Relaxed structures: Im-3m K(110) on P63/mmc MgMoN2(10-12)

5 cells of K(110) on 3 of MgMoN2(10-12), with [1-1-3] along [1-210]; the film is strained by +4.1% and −1.9% in the plane and +0.7% along its normal. The learned potential PET-MAD placed the film on the substrate, for up to three pairs of terminations. DFT then relaxed up to 6 Å on each side of the interface, with the rest of the substrate held and the rest of the film rigid, and the same atoms of each slab alone.

The interface (K20Mg60Mo60N120), relaxed in r2SCAN+rVV10:
260
Lattice="-8.7189 0 0 -2.9063 -11.6483 0 0 0 50.4" pbc="T T F"
N -7.267 -2.795 7.134
N -4.361 -2.795 7.134
N -1.455 -2.795 7.134
N -8.719 -11.459 8.112
N -5.813 -11.459 8.112
N -2.907 -11.459 8.112
Mo -7.263 -1.34 8.124
Mo -4.357 -1.34 8.124
Mo -1.451 -1.34 8.124
Mg -8.719 -3.945 8.198
Mg -5.813 -3.945 8.198
Mg -2.907 -3.945 8.198
Mg -10.171 -9.877 8.284
Mg -7.265 -9.877 8.284
Mg -4.359 -9.877 8.284
N -8.718 -8.263 8.477
N -5.811 -8.263 8.477
N -2.905 -8.263 8.477
Mo -10.165 -6.853 8.898
Mo -7.259 -6.853 8.898
Mo -4.353 -6.853 8.898
N -8.718 -2.043 9.45
N -5.812 -2.043 9.45
N -2.906 -2.043 9.45
N -7.263 -4.866 9.603
N -4.357 -4.866 9.603
N -1.451 -4.866 9.603
Mo -8.717 -0.128 10.343
Mo -5.811 -0.128 10.343
Mo -2.905 -0.128 10.343
N -10.17 -10.271 10.475
N -7.264 -10.271 10.475
N -4.357 -10.271 10.475
Mg -8.716 -8.755 10.64
Mg -5.81 -8.755 10.64
Mg -2.904 -8.755 10.64
Mg -7.265 -2.928 10.659
Mg -4.358 -2.928 10.659
Mg -1.452 -2.928 10.659
N -10.17 -7.147 10.829
N -7.264 -7.147 10.829
N -4.357 -7.147 10.829
Mo -8.717 -5.599 11.001
Mo -5.811 -5.599 11.001
Mo -2.905 -5.599 11.001
N -7.266 -0.938 11.626
N -4.359 -0.938 11.626
N -1.453 -0.938 11.626
N -8.717 -3.725 11.982
N -5.811 -3.725 11.982
N -2.905 -3.725 11.982
Mo -10.172 -10.708 12.541
Mo -7.266 -10.708 12.541
Mo -4.36 -10.708 12.541
N -8.719 -9.179 12.73
N -5.813 -9.179 12.73
N -2.906 -9.179 12.73
Mg -10.172 -7.614 12.911
Mg -7.266 -7.614 12.911
Mg -4.359 -7.614 12.911
Mg -8.719 -1.79 12.911
Mg -5.813 -1.79 12.911
Mg -2.906 -1.79 12.911
N -8.719 -6.049 13.091
N -5.813 -6.049 13.091
N -2.906 -6.049 13.091
Mo -7.266 -4.521 13.289
Mo -4.359 -4.521 13.289
Mo -1.453 -4.521 13.289
N -8.719 -11.51 13.847
N -5.813 -11.51 13.847
N -2.906 -11.51 13.847
N -7.266 -2.63 14.244
N -4.359 -2.63 14.244
N -1.453 -2.63 14.244
Mo -8.719 -9.62 14.802
Mo -5.813 -9.62 14.802
Mo -2.906 -9.62 14.802
N -10.172 -8.091 15
N -7.266 -8.091 15
N -4.359 -8.091 15
Mg -8.719 -6.526 15.18
Mg -5.813 -6.526 15.18
Mg -2.906 -6.526 15.18
Mg -7.266 -0.702 15.18
Mg -4.359 -0.702 15.18
Mg -1.453 -0.702 15.18
N -7.266 -4.961 15.361
N -4.359 -4.961 15.361
N -1.453 -4.961 15.361
Mo -8.719 -3.433 15.559
Mo -5.813 -3.433 15.559
Mo -2.906 -3.433 15.559
N -10.172 -10.422 16.117
N -7.266 -10.422 16.117
N -4.359 -10.422 16.117
N -8.719 -1.542 16.513
N -5.813 -1.542 16.513
N -2.906 -1.542 16.513
Mo -10.172 -8.532 17.072
Mo -7.266 -8.532 17.072
Mo -4.359 -8.532 17.072
N -8.719 -7.004 17.27
N -5.813 -7.004 17.27
N -2.906 -7.004 17.27
Mg -8.719 -11.263 17.45
Mg -5.813 -11.263 17.45
Mg -2.906 -11.263 17.45
Mg -7.266 -5.439 17.45
Mg -4.359 -5.439 17.45
Mg -1.453 -5.439 17.45
N -8.719 -3.873 17.63
N -5.813 -3.873 17.63
N -2.906 -3.873 17.63
Mo -7.266 -2.345 17.828
Mo -4.359 -2.345 17.828
Mo -1.453 -2.345 17.828
N -8.719 -9.335 18.387
N -5.813 -9.335 18.387
N -2.906 -9.335 18.387
N -7.266 -0.455 18.783
N -4.359 -0.455 18.783
N -1.453 -0.455 18.783
Mo -8.719 -7.444 19.342
Mo -5.813 -7.444 19.342
Mo -2.906 -7.444 19.342
N -10.172 -5.916 19.54
N -7.266 -5.916 19.54
N -4.359 -5.916 19.54
Mg -10.172 -10.175 19.72
Mg -7.266 -10.175 19.72
Mg -4.359 -10.175 19.72
Mg -8.719 -4.351 19.72
Mg -5.813 -4.351 19.72
Mg -2.906 -4.351 19.72
N -7.266 -2.785 19.9
N -4.359 -2.785 19.9
N -1.453 -2.785 19.9
Mo -8.719 -1.257 20.098
Mo -5.813 -1.257 20.098
Mo -2.906 -1.257 20.098
N -10.172 -8.247 20.657
N -7.266 -8.247 20.657
N -4.359 -8.247 20.657
N -8.719 -11.015 21.053
N -5.813 -11.015 21.053
N -2.906 -11.015 21.053
Mo -10.172 -6.356 21.611
Mo -7.266 -6.356 21.611
Mo -4.359 -6.356 21.611
N -8.719 -4.828 21.809
N -5.813 -4.828 21.809
N -2.906 -4.828 21.809
Mg -8.719 -9.087 21.99
Mg -5.813 -9.087 21.99
Mg -2.906 -9.087 21.99
Mg -7.266 -3.263 21.99
Mg -4.359 -3.263 21.99
Mg -1.453 -3.263 21.99
N -8.719 -1.698 22.17
N -5.813 -1.698 22.17
N -2.906 -1.698 22.17
Mo -7.266 -0.17 22.368
Mo -4.359 -0.17 22.368
Mo -1.453 -0.17 22.368
N -8.719 -7.159 22.926
N -5.813 -7.159 22.926
N -2.906 -7.159 22.926
N -10.172 -9.928 23.323
N -7.266 -9.928 23.323
N -4.359 -9.928 23.323
Mo -8.719 -5.269 23.881
Mo -5.813 -5.269 23.881
Mo -2.906 -5.269 23.881
N -7.266 -3.741 24.079
N -4.359 -3.741 24.079
N -1.453 -3.741 24.079
Mg -10.172 -8 24.259
Mg -7.266 -8 24.259
Mg -4.359 -8 24.259
Mg -8.719 -2.175 24.259
Mg -5.813 -2.175 24.259
Mg -2.906 -2.175 24.259
N -7.267 -0.612 24.439
N -4.358 -0.612 24.439
N -1.453 -0.61 24.444
Mo -8.719 -10.735 24.629
Mo -5.811 -10.732 24.635
Mo -2.908 -10.732 24.636
N -10.174 -6.062 25.19
N -7.265 -6.062 25.189
N -4.359 -6.064 25.191
N -8.72 -8.854 25.562
N -5.81 -8.848 25.569
N -2.908 -8.848 25.57
Mo -7.265 -4.187 26.168
Mo -4.361 -4.19 26.17
Mo -1.454 -4.188 26.17
N -8.723 -2.642 26.369
N -5.812 -2.643 26.361
N -2.904 -2.645 26.368
Mg -8.724 -6.871 26.509
Mg -5.804 -6.871 26.514
Mg -2.912 -6.874 26.517
Mg -7.271 -1.043 26.541
Mg -4.354 -1.044 26.541
Mg -1.453 -1.038 26.564
N -8.719 -11.174 26.706
N -5.811 -11.168 26.723
N -2.909 -11.169 26.727
Mo -10.17 -9.652 26.871
Mo -7.269 -9.653 26.866
Mo -4.36 -9.641 26.889
N -8.719 -4.943 27.518
N -5.81 -4.947 27.519
N -2.91 -4.949 27.526
N -7.267 -7.714 27.736
N -10.176 -7.716 27.754
N -4.356 -7.722 27.789
Mo -8.71 -2.975 28.333
Mo -5.813 -2.976 28.328
Mo -2.918 -2.977 28.329
N -7.267 -1.54 28.708
N -4.352 -1.54 28.714
Mg -8.715 -11.575 28.805
N -1.455 -1.524 28.767
Mg -5.821 -11.524 28.861
Mg -2.901 -11.54 28.871
Mg -7.274 -5.781 28.908
Mg -4.346 -5.82 28.949
Mg -1.456 -5.774 28.926
N -10.152 -9.988 29.107
N -7.284 -9.985 29.113
N -4.364 -9.927 29.098
Mo -8.707 -8.382 29.051
Mo -5.874 -8.401 29.056
Mo -2.859 -8.436 29.068
N -8.706 -6.899 30.086
N -5.818 -6.903 30.097
N -2.906 -6.982 30.155
K -1.72 -2.072 31.541
K -8.842 -10.238 31.794
K -6.016 -4.655 31.811
K -4.564 -8.284 32.122
K -10.028 -6.309 32.215
K -7.577 -1.925 35.473
K -6.356 -11.291 35.598
K -3.022 -4.249 35.774
K -2.313 -9 35.941
K -7.039 -6.647 35.866
K -8.756 -10.118 39.516
K -4.687 -7.789 39.516
K -9.337 -5.459 39.516
K -5.268 -3.129 39.516
K -1.199 -0.799 39.516
K -6.429 -11.284 43.285
K -2.36 -8.955 43.285
K -7.011 -6.625 43.285
K -2.942 -4.295 43.285
K -7.592 -1.966 43.285

The strained slab of Im-3m K(110) alone (K20), relaxed in r2SCAN+rVV10:
20
Lattice="-8.7189 0 0 -2.9063 -11.6483 0 0 0 25.6" pbc="T T F"
K -8.755 -10.119 7.17
K -4.684 -7.794 7.162
K -9.332 -5.461 7.17
K -5.267 -3.131 7.161
K -1.196 -0.795 7.162
K -6.434 -11.246 10.96
K -2.368 -8.916 10.964
K -7.01 -6.585 10.964
K -2.942 -4.252 10.96
K -7.594 -1.924 10.96
K -8.767 -10.096 14.669
K -4.698 -7.766 14.669
K -9.348 -5.437 14.669
K -5.28 -3.107 14.669
K -1.211 -0.777 14.669
K -6.441 -11.262 18.439
K -2.372 -8.932 18.439
K -7.022 -6.603 18.439
K -2.953 -4.273 18.439
K -7.604 -1.944 18.439
